Relaxed crystal structures

Si2N3H (Cmc21), relaxed in PBE:
{"group": "Cmc2_1", "cell": {"a": 9.279, "b": 5.47, "c": 4.861}, "sites": [["Si", "8b", 0.1747, 0.1582, 0.285], ["N", "8b", 0.2116, 0.1247, 0.6342], ["N", "4a", 0, 0.2559, 0.2195], ["H", "4a", 0, 0.3985, 0.0829]]}

SiNH (Pca21), relaxed in PBE:
{"group": "Pca2_1", "cell": {"a": 5.585, "b": 6.246, "c": 4.903}, "sites": [["Si", "4a", 0.3993, 0.8942, 0.285], ["N", "4a", 0.3732, 0.9578, 0.6297], ["H", "4a", 0.4432, 0.6609, 0.2466]]}

AlSiN2H (Pca21), relaxed in PBE:
{"group": "Pca2_1", "cell": {"a": 5.421, "b": 9.415, "c": 4.936}, "sites": [["Al", "4a", 0.4213, 0.9145, 0.285], ["N", "4a", 0.417, 0.9092, 0.6749], ["Si", "4a", 0.9054, 0.7575, 0.2881], ["N", "4a", 0.8813, 0.7741, 0.6364], ["H", "4a", 1.0366, 0.6262, 0.2023]]}

Be2NH (R-3m), relaxed in PBE:
{"group": "R-3m", "cell": {"a": 2.734, "c": 13.13}, "sites": [["Be", "6c", 0, 0, 0.3903], ["N", "3a", 0, 0, 0], ["H", "3b", 0, 0, 0.5]]}

AlSi2N3H2 (Cmc21), relaxed in PBE:
{"group": "Cmc2_1", "cell": {"a": 15.647, "b": 5.316, "c": 4.876}, "sites": [["Al", "4a", 0, 0.1783, 0.28], ["N", "4a", 0, 0.1711, 0.6789], ["Si", "8b", 0.0977, 0.6569, 0.2893], ["N", "8b", 0.093, 0.639, 0.643], ["H", "8b", 0.1703, 0.8112, 0.188]]}

SiNH (P213), relaxed in PBE:
{"group": "P2_13", "cell": {"a": 4.844}, "sites": [["Si", "4a", 0.6741, 0.6741, 0.6741], ["N", "4a", 0.1326, 0.1326, 0.1326], ["H", "4a", 0.8493, 0.8493, 0.8493]]}
